Relaxed structures: Pm-3m MgAu(110) on Pnma Sb2S3(100)

6 cells of MgAu(110) on 2 of Sb2S3(100), with [1-12] along [010]; the film is strained by −0.4% and −3.6% in the plane and +1.9% along its normal. The learned potential PET-MAD placed the film on the substrate, for up to three pairs of terminations. DFT then relaxed up to 6 Å on each side of the interface, with the rest of the substrate held and the rest of the film rigid, and the same atoms of each slab alone.

The interface (30 Au, 30 Mg, 48 S and 32 Sb atoms), relaxed in r2SCAN+rVV10:
140
Lattice="7.6777 0 0 0 11.2201 0 0 0 48" pbc="T T F"
S 0.951 2.081 7.335
S 4.79 2.081 7.335
Sb 2.872 0.428 8.024
Sb 6.71 0.428 8.024
S 2.871 4.945 8.075
S 6.71 4.945 8.075
S 0.956 9.772 9.151
S 4.794 9.772 9.151
Sb 0.952 3.829 9.263
Sb 4.791 3.829 9.263
Sb 2.875 7.598 10.012
Sb 6.714 7.598 10.012
S 2.875 1.307 10.295
S 6.713 1.307 10.295
S 0.954 6.249 11.046
S 4.793 6.249 11.046
Sb 0.949 10.801 11.387
Sb 4.788 10.801 11.387
S 2.873 9.023 12.063
S 6.712 9.023 12.063
S 0.96 3.47 13.065
S 4.799 3.47 13.065
Sb 2.879 5.224 13.717
Sb 6.718 5.224 13.717
S 2.879 0.681 13.989
S 6.718 0.681 13.989
S 0.96 6.979 14.838
S 4.799 6.979 14.838
Sb 0.96 1.948 15.082
Sb 4.799 1.948 15.082
Sb 2.879 9.272 15.738
Sb 6.718 9.272 15.738
S 2.879 4.241 15.983
S 6.718 4.241 15.983
S 0.96 10.539 16.832
S 4.799 10.539 16.832
Sb 0.96 5.997 17.104
Sb 4.799 5.997 17.104
S 2.879 7.751 17.756
S 6.718 7.751 17.756
S 0.96 2.14 18.787
S 4.799 2.14 18.787
Sb 2.879 0.387 19.439
Sb 6.718 0.387 19.439
S 2.879 4.929 19.711
S 6.718 4.929 19.711
S 0.96 9.851 20.559
S 4.799 9.851 20.559
Sb 0.96 3.662 20.804
Sb 4.799 3.662 20.804
Sb 2.879 7.558 21.46
Sb 6.718 7.558 21.46
S 2.879 1.369 21.705
S 6.718 1.369 21.705
S 0.96 6.291 22.553
S 4.799 6.291 22.553
Sb 0.96 10.834 22.825
Sb 4.799 10.834 22.825
S 2.879 9.08 23.477
S 6.718 9.08 23.477
S 0.868 3.32 24.612
S 4.888 3.482 24.669
Sb 6.767 5.012 25.221
Sb 2.945 5.622 25.308
S 2.931 0.736 25.509
S 6.674 0.523 25.704
S 4.734 7.057 26.136
S 1.12 7.322 26.209
Sb 0.999 1.898 26.633
Sb 4.731 1.986 26.713
Sb 2.76 8.948 27.001
Sb 6.647 9.634 27.391
S 2.909 4.232 27.538
S 6.769 4.205 27.67
S 1.041 10.444 28.363
Sb 0.992 5.572 28.817
Sb 4.793 5.904 28.783
S 5.154 10.948 28.901
S 3.031 7.867 29.319
S 6.8 7.581 29.499
Mg 3.872 9.771 30.822
Mg 6.431 0.354 30.99
Mg 1.295 2.229 31.16
Mg 3.889 4.013 31.186
Mg 1.239 7.902 31.233
Au 3.799 1.301 31.532
Au 6.402 3.067 31.514
Au 1.312 4.957 31.496
Mg 6.409 5.861 31.462
Au 1.349 10.708 31.541
Au 3.832 6.755 31.75
Au 6.33 8.804 31.695
Au 5.088 10.637 33.43
Au 2.586 8.804 33.519
Au 0 1.29 33.615
Au 2.536 3.182 33.609
Au 0.009 6.909 33.66
Mg 2.574 0.367 33.81
Mg 5.106 2.177 33.783
Mg 7.662 4.081 33.789
Au 5.082 4.958 33.755
Mg 0.016 9.734 33.804
Mg 2.499 5.944 33.855
Mg 5.105 7.829 33.87
Mg 6.391 0.343 36.096
Au 3.832 1.278 36.096
Mg 1.273 2.213 36.096
Au 6.391 3.148 36.096
Mg 3.832 4.083 36.096
Au 1.273 5.018 36.096
Mg 6.391 5.953 36.096
Au 3.832 6.888 36.096
Mg 1.273 7.823 36.096
Au 6.391 8.758 36.096
Mg 3.832 9.693 36.096
Au 1.273 10.628 36.096
Mg 2.553 0.342 38.425
Au 7.672 1.276 38.434
Mg 5.112 2.212 38.425
Au 2.553 3.146 38.434
Mg 7.672 4.082 38.425
Au 5.113 5.016 38.434
Mg 2.553 5.952 38.425
Au 7.672 6.886 38.434
Mg 5.112 7.822 38.425
Au 2.553 8.756 38.434
Mg 7.672 9.692 38.425
Au 5.113 10.626 38.434
Au 3.837 1.273 40.664
Au 6.396 3.143 40.664
Au 1.277 5.013 40.664
Au 3.837 6.883 40.664
Au 6.396 8.753 40.664
Au 1.277 10.623 40.664
Mg 6.396 0.34 40.852
Mg 1.277 2.21 40.852
Mg 3.837 4.08 40.852
Mg 6.396 5.95 40.852
Mg 1.277 7.82 40.852
Mg 3.837 9.69 40.852

The strained slab of Pm-3m MgAu(110) alone (30 Au and 30 Mg atoms), relaxed in r2SCAN+rVV10:
60
Lattice="7.6777 0 0 0 11.2201 0 0 0 23.04" pbc="T T F"
Mg 6.418 0.421 6.762
Mg 1.298 2.295 6.759
Mg 3.859 4.155 6.757
Mg 6.417 6.033 6.755
Mg 1.299 7.908 6.756
Mg 3.861 9.766 6.761
Au 3.855 1.348 6.969
Au 6.418 3.225 6.969
Au 1.303 5.101 6.966
Au 3.851 6.955 6.963
Au 6.419 8.836 6.969
Au 1.306 10.712 6.97
Mg 2.576 0.427 9.214
Au 0.017 1.362 9.172
Mg 5.135 2.293 9.21
Au 2.575 3.23 9.17
Mg 0.017 4.168 9.21
Au 5.133 5.095 9.168
Mg 2.576 6.036 9.213
Au 0.016 6.97 9.168
Mg 5.133 7.9 9.207
Au 2.573 8.838 9.175
Mg 0.017 9.778 9.21
Au 5.133 10.704 9.174
Mg 6.408 0.433 11.529
Au 3.849 1.368 11.529
Mg 1.289 2.303 11.529
Au 6.408 3.238 11.529
Mg 3.849 4.173 11.529
Au 1.289 5.108 11.529
Mg 6.408 6.043 11.529
Au 3.849 6.978 11.529
Mg 1.289 7.913 11.529
Au 6.408 8.848 11.529
Mg 3.849 9.783 11.529
Au 1.289 10.718 11.529
Mg 2.57 0.432 13.858
Au 0.01 1.366 13.867
Mg 5.129 2.302 13.858
Au 2.57 3.236 13.867
Mg 0.01 4.172 13.858
Au 5.129 5.106 13.867
Mg 2.57 6.042 13.858
Au 0.01 6.976 13.867
Mg 5.129 7.912 13.858
Au 2.57 8.846 13.867
Mg 0.01 9.783 13.858
Au 5.129 10.716 13.867
Au 3.853 1.363 16.097
Au 6.412 3.233 16.097
Au 1.294 5.103 16.097
Au 3.853 6.973 16.097
Au 6.412 8.844 16.097
Au 1.294 10.713 16.097
Mg 6.412 0.43 16.285
Mg 1.294 2.3 16.285
Mg 3.853 4.17 16.285
Mg 6.412 6.04 16.285
Mg 1.294 7.91 16.285
Mg 3.853 9.78 16.285
